Relaxed point defects in InSc3O10Ba6S4Cu4 (Amm2)

Each is one defect in a periodic cell, named by the atoms that it adds and removes. Nearby atoms may have rearranged, and its site needn't be the most stable one. Unless it was free, the lattice is the bulk crystal's, which may come from another functional.

S in place of one Ba atom (Ba23Cu16In4O40S17Sc12, charge -2), relaxed in r2SCAN:
112
Lattice="0 -11.7375 0 -11.7375 0 0 -5.8687 2.9344 -13.6536" pbc="T T T"
Ba -8.803 -2.932 -13.651
Ba -14.674 -2.963 -13.6
O -14.673 -0.181 -13.633
Ba -14.67 -8.823 -13.525
Sc -14.673 -5.925 -11.677
Sc -8.802 -5.885 -11.695
Sc -8.8 0.001 -11.679
O -16.201 1.373 -11.701
O -13.136 1.371 -11.707
In -11.749 -8.808 -11.645
In -5.854 -8.811 -11.646
O -16.191 -7.261 -11.616
O -13.155 -7.261 -11.615
In -11.75 -2.942 -11.575
In -5.855 -2.939 -11.573
Sc -14.671 0.045 -11.629
O -10.237 -7.321 -11.38
O -7.37 -7.326 -11.384
O -16.105 -4.427 -11.353
O -13.24 -4.429 -11.359
O -10.249 -4.439 -11.386
O -7.357 -4.437 -11.385
O -10.251 -1.447 -11.389
O -7.355 -1.448 -11.38
O -10.244 1.432 -11.355
O -7.356 1.429 -11.354
O -16.112 -1.446 -11.251
O -13.228 -1.448 -11.258
Ba -8.796 -8.807 -9.67
Ba -5.837 -5.953 -9.673
Ba -11.782 -5.948 -9.67
Ba -8.807 -2.949 -9.662
Ba -14.669 -2.957 -9.613
Ba -11.752 0.061 -9.627
Ba -5.853 0.062 -9.619
S -14.662 1.044 -8.782
S -14.686 -5.786 -8.198
S -8.805 -5.847 -8.185
S -11.662 -3.064 -8.176
S -5.957 -3.055 -8.161
S -8.799 -0.064 -8.188
S -11.42 -8.79 -8.08
S -6.179 -8.794 -8.072
Cu -13.436 -9.24 -7.453
Cu -4.157 -9.249 -7.449
S -14.673 -0.599 -7.445
Cu -10.224 -4.441 -6.856
Cu -7.401 -4.448 -6.855
Cu -10.16 -7.236 -6.83
Cu -7.439 -7.233 -6.826
Cu -13.192 -4.263 -6.79
Cu -4.423 -4.293 -6.803
Cu -12.712 -1.571 -6.826
Cu -4.858 -1.614 -6.778
Cu -10.125 -1.423 -6.758
Cu -7.459 -1.448 -6.775
Cu -10.139 1.391 -6.78
Cu -7.455 1.373 -6.781
Cu -13.335 -6.866 -6.705
Cu -4.296 -6.88 -6.7
S -2.933 -8.631 -5.597
S -8.799 -8.808 -5.476
S -11.682 -5.849 -5.532
S -5.935 -5.849 -5.518
S -8.809 -2.998 -5.544
S -2.953 -3.032 -5.487
S -11.575 -0.064 -5.479
S -6.028 -0.074 -5.471
Ba -2.93 -0.007 -4.158
Ba -11.734 -8.816 -4.076
Ba -5.871 -8.816 -4.077
Ba -8.802 -5.89 -3.968
Ba -11.709 -2.956 -3.965
Ba -5.904 -2.964 -3.96
Ba -2.935 -5.831 -3.917
Ba -8.802 -0.044 -3.906
O -4.381 -10.273 -2.409
O -1.486 -10.271 -2.408
O -4.382 -1.472 -2.369
O -1.488 -1.469 -2.371
O -10.285 -10.267 -2.286
O -7.318 -10.266 -2.285
O -10.279 -7.356 -2.308
O -7.325 -7.359 -2.31
O -4.4 -7.347 -2.302
O -1.469 -7.345 -2.304
O -10.268 -4.429 -2.3
O -7.342 -4.431 -2.29
O -1.466 -4.407 -2.254
O -4.405 -4.408 -2.247
O -10.279 -1.51 -2.203
O -7.329 -1.512 -2.199
Sc -8.802 -8.818 -2.009
Sc -2.932 -8.824 -2.026
Sc -11.728 -5.89 -1.981
Sc -5.88 -5.893 -1.983
Sc -2.933 -2.917 -2.012
Sc -11.759 -0.003 -2.039
Sc -5.846 -0.004 -2.037
Sc -8.807 -2.974 -1.934
O -5.719 -11.708 -0.098
O -0.148 -11.709 -0.099
Ba -2.934 -0.005 -0.05
Ba -11.711 -8.833 -0.025
Ba -5.894 -8.835 -0.023
O -2.935 -8.834 -0.039
O -8.801 -8.742 -0.031
O -11.715 -5.878 -0.024
O -5.894 -5.883 -0.026
Ba -11.718 -2.928 0.001
Ba -5.883 -2.928 -0.002
O -2.931 -2.902 -0.02

S in place of one Ba atom (Ba23Cu16In4O40S17Sc12, charge -4), relaxed in r2SCAN:
112
Lattice="0 -11.7375 0 -11.7375 0 0 -5.8687 2.9344 -13.6536" pbc="T T T"
Ba -14.685 -8.79 -13.578
Ba -14.679 -2.96 -13.608
O -11.725 -2.941 -13.643
O -8.847 0.014 -13.64
Ba -5.866 -0.002 -13.639
O -13.157 1.347 -12.051
O -13.126 -7.171 -11.818
Sc -14.689 -5.892 -11.708
Sc -8.83 -5.904 -11.66
Sc -14.665 0.063 -11.683
O -16.24 1.343 -11.704
In -11.826 -8.821 -11.605
In -5.849 -8.803 -11.614
O -16.203 -7.231 -11.595
In -5.878 -2.94 -11.588
Sc -8.842 0.009 -11.63
In -11.758 -2.927 -11.526
O -7.381 -4.442 -11.365
O -7.376 -1.444 -11.376
O -7.375 -7.324 -11.317
O -10.284 -4.467 -11.307
O -16.131 -4.415 -11.316
O -13.266 -4.397 -11.304
O -16.123 -1.456 -11.309
O -10.262 -1.445 -11.308
O -7.389 1.452 -11.346
O -10.262 -7.338 -11.246
O -13.223 -1.4 -11.226
O -10.299 1.431 -11.227
Ba -8.792 -8.814 -9.572
Ba -11.85 -5.99 -9.607
Ba -5.828 -5.92 -9.627
Ba -8.822 -2.951 -9.632
Ba -14.702 -2.894 -9.578
Ba -5.808 0.041 -9.625
S -13.951 -9.255 -9.491
Ba -11.836 0.136 -9.468
Cu -14.711 -7.476 -8.642
S -5.987 -2.95 -8.152
S -8.685 -5.84 -8.069
S -11.682 -2.927 -8.119
S -8.742 -0.087 -8.14
S -5.953 -8.911 -8.021
S -14.75 -5.496 -7.906
S -14.839 -0.297 -7.789
Cu -3.781 -9.795 -7.714
S -11.187 -8.779 -7.63
Cu -13.33 -8.953 -7.187
Cu -10.256 -6.903 -6.828
Cu -7.323 -4.371 -6.792
Cu -10.31 -4.309 -6.764
Cu -4.674 -1.581 -6.767
Cu -13.088 -1.515 -6.774
Cu -7.365 -1.471 -6.774
Cu -4.579 -7.54 -6.695
Cu -7.419 -7.414 -6.711
Cu -13.067 -4.288 -6.717
Cu -4.61 -4.232 -6.744
Cu -10.154 -1.482 -6.736
Cu -9.985 1.254 -6.69
Cu -7.336 1.355 -6.698
S -5.875 -5.886 -5.513
S -8.767 -2.98 -5.482
S -11.603 -0.14 -5.457
S -2.979 -8.748 -5.414
S -11.67 -5.732 -5.405
S -2.939 -2.996 -5.422
S -5.985 -0.129 -5.389
S -8.628 -8.896 -5.292
Ba -11.714 -8.815 -4.166
Ba -2.928 0.005 -4.175
Ba -2.912 -5.885 -4.07
Ba -5.826 -8.859 -3.979
Ba -8.763 -5.883 -3.977
Ba -5.876 -2.973 -3.93
Ba -11.721 -2.926 -3.936
Ba -8.775 -0.061 -3.879
O -4.353 -10.296 -2.353
O -1.456 -10.267 -2.384
O -10.269 -7.35 -2.356
O -10.273 -10.268 -2.295
O -7.302 -7.358 -2.257
O -4.371 -7.343 -2.262
O -1.454 -7.348 -2.29
O -10.255 -4.43 -2.3
O -7.325 -4.439 -2.255
O -4.376 -4.441 -2.266
O -4.373 -1.492 -2.344
O -1.487 -1.467 -2.283
O -7.31 -10.288 -2.165
O -1.471 -4.42 -2.236
O -10.267 -1.502 -2.176
O -7.316 -1.52 -2.141
Sc -8.804 -8.809 -2.029
Sc -2.905 -8.826 -2.034
Sc -11.722 -5.89 -2.02
Sc -5.849 -5.898 -1.958
Sc -2.931 -2.94 -2.004
Sc -11.752 0.009 -2.026
Sc -5.817 -0.022 -1.981
Sc -8.808 -2.984 -1.931
O -5.594 -11.695 -0.058
O -0.112 -11.673 -0.076
O -2.942 -8.851 -0.013
Ba -11.726 -8.825 -0.039
Ba -5.874 -8.836 -0.03
O -8.895 -8.676 -0.048
O -11.717 -5.902 -0.044
Ba -2.92 -5.88 -0.039
O -8.897 -3.187 0.001
Ba -5.858 -2.956 -0.013
Ba -2.914 -0.018 -0.029

S in place of one Ba atom (Ba23Cu16In4O40S17Sc12, charge -3, atomic moments summing to 0.8 μB), relaxed in r2SCAN:
112
Lattice="0 -11.7375 0 -11.7375 0 0 -5.8687 2.9344 -13.6536" pbc="T T T"
O -14.756 -0.223 -13.652
Ba -14.672 -8.805 -13.557
Ba -14.686 -2.96 -13.619
O -8.852 0.015 -13.642
Ba -5.863 0.001 -13.631
O -13.152 1.342 -11.95
O -13.128 -7.193 -11.806
Sc -14.683 -5.898 -11.702
Sc -8.832 -5.906 -11.658
Sc -14.666 0.031 -11.681
In -11.795 -8.82 -11.616
In -5.836 -8.807 -11.594
In -5.883 -2.945 -11.595
Sc -8.835 0.005 -11.636
O -16.197 1.358 -11.623
O -16.176 -7.251 -11.522
In -11.757 -2.943 -11.542
O -7.387 -4.445 -11.372
O -7.378 -1.449 -11.38
O -7.374 1.445 -11.355
O -7.368 -7.326 -11.33
O -10.286 -4.473 -11.31
O -16.134 -4.422 -11.326
O -13.265 -4.412 -11.293
O -16.129 -1.463 -11.33
O -13.227 -1.428 -11.252
O -10.268 -1.446 -11.316
O -10.256 -7.343 -11.233
O -10.279 1.433 -11.222
Ba -8.769 -8.816 -9.589
Ba -11.838 -5.981 -9.609
Ba -5.852 -5.902 -9.636
Ba -8.828 -2.957 -9.636
Ba -14.707 -2.893 -9.586
Ba -5.814 0.022 -9.628
Ba -11.815 0.078 -9.52
S -13.781 -9.177 -9.37
Cu -14.752 -7.456 -8.648
S -8.707 -5.849 -8.077
S -11.69 -2.929 -8.113
S -5.997 -2.941 -8.146
S -8.751 -0.081 -8.146
S -5.928 -8.9 -8.041
S -14.776 -5.495 -7.882
S -14.835 -0.269 -7.85
Cu -3.799 -9.777 -7.671
S -11.195 -8.789 -7.626
Cu -13.315 -8.956 -7.175
Cu -10.244 -6.93 -6.798
Cu -7.34 -4.373 -6.798
Cu -10.306 -4.313 -6.76
Cu -4.635 -4.217 -6.75
Cu -4.652 -1.554 -6.777
Cu -13.114 -1.494 -6.79
Cu -7.369 -1.47 -6.778
Cu -4.6 -7.475 -6.702
Cu -7.396 -7.367 -6.734
Cu -13.068 -4.284 -6.717
Cu -10.163 -1.485 -6.736
Cu -9.999 1.252 -6.682
Cu -7.317 1.342 -6.717
S -2.99 -8.752 -5.459
S -5.889 -5.882 -5.505
S -8.772 -2.979 -5.486
S -11.614 -0.131 -5.468
S -8.66 -8.883 -5.388
S -11.676 -5.743 -5.421
S -2.945 -2.983 -5.448
S -5.982 -0.121 -5.409
Ba -2.932 0 -4.153
Ba -11.715 -8.812 -4.114
Ba -2.915 -5.878 -4.065
Ba -5.848 -8.862 -3.985
Ba -8.774 -5.879 -3.966
Ba -5.88 -2.964 -3.935
Ba -11.723 -2.928 -3.936
Ba -8.771 -0.066 -3.882
O -4.36 -10.291 -2.361
O -1.459 -10.27 -2.368
O -10.271 -7.354 -2.351
O -4.372 -1.49 -2.351
O -10.273 -10.269 -2.307
O -7.311 -7.366 -2.269
O -1.462 -7.353 -2.304
O -4.377 -7.349 -2.286
O -10.261 -4.43 -2.287
O -7.328 -4.438 -2.255
O -4.382 -4.439 -2.27
O -1.483 -1.467 -2.27
O -7.314 -10.288 -2.18
O -1.475 -4.42 -2.241
O -10.265 -1.501 -2.184
O -7.315 -1.519 -2.142
Sc -8.809 -8.813 -2.015
Sc -2.915 -8.826 -2.025
Sc -11.729 -5.891 -2.021
Sc -5.853 -5.9 -1.969
Sc -2.934 -2.941 -2.002
Sc -11.743 0.004 -2.015
Sc -5.817 -0.023 -1.99
Sc -8.809 -2.982 -1.94
O -5.598 -11.716 -0.063
O -0.074 -11.683 -0.06
Ba -11.727 -8.827 -0.018
Ba -5.882 -8.84 -0.033
O -2.953 -8.849 -0.011
O -8.9 -8.689 -0.04
O -11.73 -5.91 -0.047
O -5.857 -5.893 -0.001
Ba -2.927 -5.873 -0.043
Ba -5.868 -2.955 -0.008
Ba -2.899 -0.022 -0.039

S in place of one Ba atom (Ba23Cu16In4O40S17Sc12, charge -5, atomic moments summing to 0.7 μB), relaxed in r2SCAN:
112
Lattice="0 -11.7375 0 -11.7375 0 0 -5.8687 2.9344 -13.6536" pbc="T T T"
Ba -11.715 -5.926 -13.645
Ba -14.646 -2.96 -13.621
O -11.716 -2.948 -13.646
Ba -11.694 0.006 -13.61
Ba -8.849 2.917 -13.606
Ba -14.646 -8.789 -13.543
O -13.175 1.316 -11.975
O -13.175 -7.162 -11.846
O -16.23 1.349 -11.757
Sc -14.691 -5.878 -11.719
Sc -8.775 -5.866 -11.689
Sc -14.673 0.041 -11.703
Sc -8.781 -0.025 -11.665
In -5.841 -8.799 -11.635
O -16.209 -7.22 -11.643
In -5.846 -2.942 -11.58
In -11.845 -8.816 -11.488
O -10.177 -7.278 -11.473
In -11.735 -2.927 -11.523
O -10.192 1.381 -11.447
O -7.355 -7.32 -11.286
O -10.249 -4.452 -11.306
O -16.101 -4.403 -11.275
O -13.241 -4.4 -11.292
O -7.337 -4.429 -11.324
O -16.102 -1.455 -11.291
O -10.228 -1.455 -11.328
O -7.325 -1.455 -11.339
O -7.351 1.446 -11.314
O -13.208 -1.409 -11.233
Ba -11.836 -6.07 -9.665
Ba -8.884 -8.816 -9.649
Ba -5.814 -5.931 -9.618
Ba -14.668 -2.872 -9.566
Ba -8.807 -2.945 -9.631
Ba -5.772 0.059 -9.616
Ba -11.875 0.25 -9.55
S -14.258 -9.269 -9.415
Cu -14.729 -7.416 -8.573
S -8.707 -5.838 -8.068
S -11.667 -2.905 -8.114
S -5.976 -2.949 -8.131
S -8.759 -0.078 -8.148
S -6.065 -8.903 -7.986
S -14.706 -5.44 -7.851
S -14.827 -0.319 -7.737
Cu -3.856 -9.805 -7.586
S -11.232 -8.801 -7.57
Cu -13.378 -8.961 -7.176
Cu -10.252 -6.934 -6.831
Cu -7.306 -4.378 -6.781
Cu -10.287 -4.332 -6.793
Cu -13.055 -1.486 -6.775
Cu -10.212 -1.462 -6.785
Cu -7.374 -1.46 -6.771
Cu -4.666 -7.567 -6.658
Cu -7.512 -7.457 -6.747
Cu -12.989 -4.285 -6.721
Cu -4.584 -4.208 -6.714
Cu -4.686 -1.583 -6.745
Cu -10.045 1.209 -6.705
Cu -7.415 1.34 -6.709
S -5.876 -5.879 -5.513
S -8.772 -2.967 -5.496
S -3.019 -8.76 -5.388
S -11.644 -5.734 -5.395
S -2.925 -2.994 -5.374
S -11.603 -0.14 -5.409
S -6.003 -0.122 -5.378
S -8.651 -8.904 -5.256
Ba -11.716 -8.806 -4.183
Ba -2.942 -0.005 -4.162
Ba -2.904 -5.881 -4.098
Ba -5.841 -8.867 -3.959
Ba -8.76 -5.88 -3.991
Ba -11.701 -2.942 -3.955
Ba -5.872 -2.968 -3.922
Ba -8.789 -0.062 -3.868
O -1.452 -10.261 -2.428
O -10.262 -7.349 -2.367
O -10.282 -10.267 -2.266
O -4.364 -10.295 -2.291
O -7.302 -7.349 -2.264
O -4.361 -7.34 -2.272
O -1.446 -7.342 -2.325
O -10.245 -4.435 -2.305
O -7.317 -4.445 -2.27
O -4.365 -4.444 -2.267
O -1.451 -4.429 -2.265
O -4.379 -1.499 -2.294
O -1.474 -1.48 -2.334
O -7.319 -10.293 -2.159
O -10.272 -1.51 -2.163
Sc -2.892 -8.824 -2.054
O -7.321 -1.523 -2.15
Sc -8.8 -8.806 -2.039
Sc -11.711 -5.894 -2.032
Sc -5.837 -5.9 -1.96
Sc -2.909 -2.944 -2.036
Sc -11.773 0.005 -2.033
Sc -5.829 -0.028 -1.951
Sc -8.796 -2.989 -1.943
O -0.182 -11.677 -0.091
Ba -11.705 -8.834 -0.068
O -8.9 -8.632 -0.063
Ba -2.908 -5.871 -0.079
O -5.689 -11.727 -0.031
O -2.849 -8.784 -0.043
O -11.707 -5.907 -0.047
O -8.878 -3.204 -0.015
O -2.88 -2.974 -0.026
Ba -11.72 -2.928 -0.011

S in place of one Sc atom (Ba24Cu16In4O40S17Sc11, charge +1), loosely relaxed in r2SCAN:
112
Lattice="0 -11.7375 0 -11.7375 0 0 -5.8687 2.9344 -13.6536" pbc="T T T"
Ba -8.811 -8.799 -13.607
O -14.573 -5.959 -13.639
Ba -11.76 -5.877 -13.623
Ba -11.763 0.008 -13.628
O -14.58 0.092 -13.642
Ba -8.968 -2.936 -13.538
Sc -14.662 -5.876 -11.67
Sc -8.811 -5.878 -11.679
Sc -14.661 0.008 -11.677
Sc -8.805 0.011 -11.688
In -11.742 -8.804 -11.587
In -5.871 -8.805 -11.612
In -11.78 -2.933 -11.594
In -5.895 -2.934 -11.63
O -16.157 -4.41 -11.54
O -7.368 -4.402 -11.457
O -16.156 -1.457 -11.54
O -7.364 -1.465 -11.458
O -16.124 -7.309 -11.374
O -10.246 -7.313 -11.372
O -7.367 -7.313 -11.374
O -10.259 -4.421 -11.382
O -10.253 -1.445 -11.391
O -16.123 1.437 -11.369
O -10.241 1.445 -11.378
O -7.361 1.44 -11.363
O -13.226 -7.313 -11.327
O -13.242 -4.433 -11.328
O -13.24 -1.434 -11.336
O -13.224 1.442 -11.336
Ba -14.7 -2.928 -9.672
Ba -14.676 -8.81 -9.619
Ba -8.804 -8.81 -9.609
Ba -11.742 -5.872 -9.6
Ba -5.875 -5.867 -9.648
Ba -8.817 -2.926 -9.62
Ba -11.734 0.004 -9.609
Ba -5.87 -0.006 -9.646
S -8.798 -5.859 -8.163
S -11.725 -8.813 -8.106
S -5.87 -8.799 -8.084
S -14.699 -5.853 -8.105
S -11.743 -2.917 -8.132
S -5.872 -2.934 -8.137
S -14.668 -0.008 -8.083
S -8.798 -0.01 -8.106
Cu -4.417 -4.346 -6.87
Cu -10.286 -10.272 -6.799
Cu -13.171 -10.238 -6.774
Cu -13.201 -7.389 -6.85
Cu -4.397 -7.367 -6.845
Cu -10.218 -7.305 -6.786
Cu -7.391 -7.265 -6.791
Cu -7.391 -4.466 -6.766
Cu -10.244 -4.414 -6.835
Cu -13.203 -4.334 -6.849
Cu -13.197 -1.501 -6.826
Cu -10.299 -1.473 -6.79
Cu -7.316 -1.456 -6.85
Cu -4.392 -1.499 -6.832
Cu -7.33 1.432 -6.838
Cu -4.388 1.469 -6.84
S -11.766 -5.865 -5.664
S -8.798 -8.8 -5.585
S -5.878 -5.863 -5.574
S -8.799 -2.941 -5.596
S -5.834 -0.008 -5.581
S -2.903 -8.791 -5.526
S -2.912 -2.947 -5.527
S -11.732 -0.007 -5.537
Ba -3.007 -5.858 -4.151
Ba -5.879 -8.795 -4.049
Ba -11.638 -8.734 -3.968
Ba -11.651 -3.005 -3.968
Ba -5.879 -2.95 -4.038
Ba -8.783 0.001 -4.034
Ba -2.889 0 -4.041
Ba -8.951 -5.868 -3.86
O -7.276 -10.291 -2.356
O -4.328 -7.323 -2.358
O -10.239 -10.312 -2.286
O -4.364 -10.275 -2.289
O -1.431 -10.173 -2.316
O -7.291 -7.347 -2.286
O -7.293 -4.394 -2.279
O -4.329 -4.416 -2.348
O -1.434 -1.562 -2.324
O -4.366 -1.464 -2.289
O -10.239 -1.427 -2.293
O -7.277 -1.448 -2.349
O -10.18 -7.496 -2.157
O -10.182 -4.242 -2.159
Sc -8.745 -8.854 -1.977
Sc -3.007 -8.856 -1.998
O -1.435 -7.093 -2.046
Sc -5.86 -5.872 -2.028
O -1.435 -4.647 -2.048
Sc -8.748 -2.882 -1.979
Sc -3.005 -2.878 -2.001
Sc -11.712 -0.002 -2.04
Sc -5.864 0 -2.006
S -12.19 -5.869 -1.927
O -11.892 -5.872 -0.391
Ba -8.884 -5.87 -0.171
O -5.861 -5.874 -0.056
Ba -11.668 -2.89 -0.054
O -11.764 -0.007 -0.069
Ba -11.667 -8.849 -0.045
O -2.962 -8.815 -0.025
O -2.954 -2.918 -0.029
Ba -8.789 0.001 -0.006
O -5.874 0.002 -0.041

S in place of one Sc atom (Ba24Cu16In4O40S17Sc11, charge -1), relaxed in r2SCAN:
112
Lattice="0 -11.7375 0 -11.7375 0 0 -5.8687 2.9344 -13.6536" pbc="T T T"
Ba -14.668 -8.78 -13.604
Ba -11.706 -0.02 -13.644
Ba -5.893 -0.026 -13.645
Ba -8.801 -8.718 -13.537
O -8.804 -5.88 -13.36
Sc -14.669 -5.873 -11.71
Sc -14.669 -0.002 -11.672
Sc -8.8 -0.03 -11.721
In -11.741 -8.804 -11.584
In -5.858 -8.805 -11.584
In -11.726 -2.935 -11.601
In -5.879 -2.938 -11.603
Sc -8.803 -5.867 -11.482
O -16.094 -7.326 -11.357
O -13.246 -7.328 -11.359
O -16.103 -4.42 -11.393
O -13.238 -4.419 -11.394
O -16.118 -1.439 -11.371
O -13.225 -1.439 -11.367
O -16.107 1.442 -11.354
O -13.232 1.443 -11.355
O -10.243 1.426 -11.39
O -7.357 1.425 -11.391
O -7.34 -7.351 -11.262
O -10.264 -7.348 -11.256
O -10.26 -1.421 -11.348
O -7.344 -1.425 -11.346
O -10.273 -4.405 -11.243
O -7.332 -4.407 -11.242
Ba -14.671 -2.94 -9.654
Ba -8.8 -8.854 -9.604
Ba -14.672 -8.799 -9.578
Ba -11.766 -5.859 -9.624
Ba -5.84 -5.863 -9.623
Ba -8.805 -2.894 -9.626
Ba -11.722 -0.005 -9.637
Ba -5.881 -0.005 -9.636
S -14.671 -5.819 -8.169
S -11.693 -8.809 -8.141
S -5.904 -8.816 -8.14
S -8.805 -5.873 -8.11
S -11.742 -2.93 -8.075
S -5.864 -2.929 -8.064
S -14.665 -0.041 -8.119
S -8.805 0.008 -8.038
Cu -13.139 -7.227 -6.87
Cu -4.471 -7.227 -6.852
Cu -10.224 -4.377 -6.855
Cu -13.202 -1.49 -6.859
Cu -13.107 1.42 -6.856
Cu -4.487 1.407 -6.861
Cu -10.296 -10.243 -6.798
Cu -7.307 -10.243 -6.786
Cu -10.267 -7.363 -6.818
Cu -7.337 -7.366 -6.848
Cu -13.26 -4.42 -6.804
Cu -7.408 -4.374 -6.83
Cu -4.341 -4.419 -6.821
Cu -10.284 -1.471 -6.805
Cu -7.335 -1.468 -6.825
Cu -4.397 -1.48 -6.842
S -2.934 -8.775 -5.913
S -11.715 -5.853 -5.594
S -5.895 -5.848 -5.603
S -8.799 -8.794 -5.536
S -8.808 -2.906 -5.54
S -2.93 -2.948 -5.543
S -11.741 0.008 -5.537
S -5.865 0.004 -5.536
Ba -2.931 -0.03 -4.135
Ba -11.815 -8.746 -4.009
Ba -5.785 -8.742 -4.012
Ba -8.802 -5.861 -4.034
Ba -11.745 -2.943 -4.036
Ba -5.858 -2.943 -4.039
Ba -8.803 0.037 -4.02
Ba -2.937 -5.998 -3.946
S -2.932 -9.281 -2.365
O -4.398 -1.438 -2.371
O -1.467 -1.44 -2.371
O -10.341 -10.244 -2.336
O -7.26 -10.241 -2.338
O -10.226 -7.314 -2.319
O -7.378 -7.313 -2.319
O -1.315 -7.251 -2.32
O -4.555 -7.246 -2.318
O -4.41 -4.366 -2.307
O -1.458 -4.368 -2.309
O -10.246 -4.349 -2.329
O -7.36 -4.346 -2.338
O -10.269 -1.437 -2.291
O -7.334 -1.437 -2.287
O -4.24 -10.312 -2.177
O -1.626 -10.312 -2.17
Sc -8.801 -8.789 -2.026
Sc -11.694 -5.832 -2.011
Sc -5.915 -5.828 -2.01
Sc -8.802 -2.919 -1.997
Sc -2.932 -2.928 -2.028
Sc -11.715 -0.051 -2.006
Sc -5.888 -0.048 -2.006
Ba -2.932 -6.145 -0.245
Ba -5.69 -8.771 -0.079
Ba -0.174 -8.769 -0.077
O -8.801 -8.831 -0.044
Ba -8.803 -5.903 0.001
O -11.723 -5.849 -0.04
O -5.884 -5.847 -0.039
O -8.799 -2.924 -0.01
O -2.931 -2.9 -0.045
O -11.743 0.001 -0.048
O -5.856 0.005 -0.048

S in place of one Sc atom (Ba24Cu16In4O40S17Sc11, charge -3), loosely relaxed in r2SCAN:
112
Lattice="0 -11.7375 0 -11.7375 0 0 -5.8687 2.9344 -13.6536" pbc="T T T"
O -11.63 -8.701 -13.641
Ba -8.744 -8.579 -13.452
Ba -6.127 -5.885 -13.501
Ba -11.506 -5.805 -13.465
Ba -8.825 -3.191 -13.513
In -5.744 -8.918 -11.662
Sc -14.738 -5.848 -11.726
In -5.833 -2.903 -11.661
In -11.861 -2.809 -11.684
Sc -8.784 -0.064 -11.717
Sc -14.652 0.018 -11.703
O -7.212 -7.547 -11.577
O -10.486 -4.273 -11.595
O -7.275 -4.342 -11.574
In -11.702 -8.769 -11.527
O -13.211 -7.27 -11.388
O -10.181 -7.237 -11.358
O -13.377 -4.33 -11.448
O -16.104 -1.43 -11.37
O -7.264 1.299 -11.436
O -13.197 1.473 -11.392
O -10.201 1.466 -11.373
O -16.054 -7.349 -11.327
O -16.155 -4.457 -11.301
O -7.385 -1.481 -11.313
O -10.291 -1.38 -11.341
O -13.268 -1.374 -11.215
O -16.046 1.404 -11.223
S -9.332 -6.388 -9.956
Ba -8.877 -3.232 -9.852
Ba -6.163 -5.936 -9.829
Ba -8.646 -9.044 -9.63
Ba -14.658 -8.77 -9.606
Ba -11.999 -5.712 -9.643
Ba -14.734 -2.943 -9.622
Ba -5.871 -0.06 -9.619
Ba -11.706 0.012 -9.6
S -11.729 -8.79 -8.147
S -5.808 -2.874 -8.053
S -14.645 0.037 -8.116
S -5.827 -8.841 -8.047
S -14.744 -5.869 -8.027
S -11.78 -2.897 -8.037
S -8.795 -0.066 -8.044
S -8.662 -5.724 -7.569
Cu -4.565 -4.532 -6.875
Cu -7.467 -1.627 -6.907
Cu -13.192 -10.23 -6.794
Cu -10.274 -10.245 -6.804
Cu -13.205 -7.361 -6.8
Cu -10.369 -7.409 -6.814
Cu -7.212 -7.424 -6.788
Cu -4.504 -7.286 -6.8
Cu -13.271 -4.397 -6.768
Cu -10.38 -4.313 -6.826
Cu -7.161 -4.213 -6.791
Cu -10.175 -1.593 -6.84
Cu -13.289 -1.428 -6.811
Cu -4.33 -1.388 -6.795
Cu -7.301 1.412 -6.773
Cu -4.352 1.418 -6.783
S -8.795 -8.84 -5.558
S -11.728 0.008 -5.594
S -2.928 -8.798 -5.548
S -11.783 -5.873 -5.541
S -2.943 -2.916 -5.544
S -5.838 0.007 -5.544
S -5.821 -5.874 -5.391
S -8.794 -2.877 -5.4
Ba -8.804 -5.859 -4.105
Ba -11.723 -8.815 -3.995
Ba -5.877 -8.794 -3.978
Ba -2.933 -5.853 -4.001
Ba -11.736 -2.915 -4.043
Ba -5.84 -2.873 -4.015
Ba -8.758 0.018 -4.029
Ba -2.896 -0.008 -3.975
O -10.225 -10.285 -2.381
O -4.395 -10.269 -2.416
O -10.247 -7.312 -2.383
O -7.35 -4.358 -2.42
O -4.409 -4.351 -2.365
O -1.443 -4.376 -2.359
O -10.23 -1.469 -2.395
O -7.33 -10.266 -2.28
O -1.425 -10.29 -2.306
O -7.37 -7.297 -2.33
O -4.421 -7.302 -2.297
O -1.452 -7.324 -2.349
O -10.255 -4.384 -2.347
O -4.388 -1.458 -2.284
O -1.42 -1.493 -2.308
O -7.297 -1.431 -2.214
Sc -2.934 -8.802 -2.085
Sc -11.735 -5.87 -2.059
Sc -5.881 -5.825 -2.071
Sc -8.81 -8.789 -2.016
Sc -8.787 -2.92 -2.05
Sc -2.919 -2.939 -2.004
Sc -11.691 -0.005 -2.031
Sc -5.809 0.056 -1.956
O -2.952 -8.83 -0.196
Ba -8.722 -11.678 -0.073
Ba -8.824 -5.896 -0.146
O -11.655 -5.795 -0.111
O -6.02 -5.645 -0.128
Ba -11.76 -2.96 -0.109
Ba -5.802 -2.862 -0.078
O -11.512 -0.135 -0.101
O -8.891 -8.798 -0.047
O -2.926 -3.008 -0.037
O -8.799 -2.94 -0.041
